Relaxed crystal structures

BiGa2S4 (P4/nnc), relaxed in r2SCAN:
{"group": "P4/nnc", "origin": 2, "cell": {"a": 7.594, "c": 12.113}, "sites": [["Bi", "4e", 0.25, 0.25, 0.1201], ["Ga", "4c", 0.25, 0.75, 0.75], ["Ga", "4d", 0.25, 0.75, 0], ["S", "16k", 0.0891, 0.5903, 0.6252]]}

BiGa2Se4 (P4/nnc), relaxed in r2SCAN:
{"group": "P4/nnc", "origin": 2, "cell": {"a": 7.881, "c": 12.633}, "sites": [["Bi", "4e", 0.25, 0.25, 0.1251], ["Ga", "4c", 0.25, 0.75, 0.75], ["Ga", "4d", 0.25, 0.75, 0], ["Se", "16k", 0.0818, 0.5878, 0.1254]]}

BiAl2Se4 (P4/nnc), relaxed in r2SCAN:
{"group": "P4/nnc", "origin": 2, "cell": {"a": 7.913, "c": 12.506}, "sites": [["Bi", "4e", 0.25, 0.25, 0.1243], ["Al", "4c", 0.25, 0.75, 0.75], ["Al", "4d", 0.25, 0.75, 0], ["Se", "16k", 0.0852, 0.588, 0.1253]]}
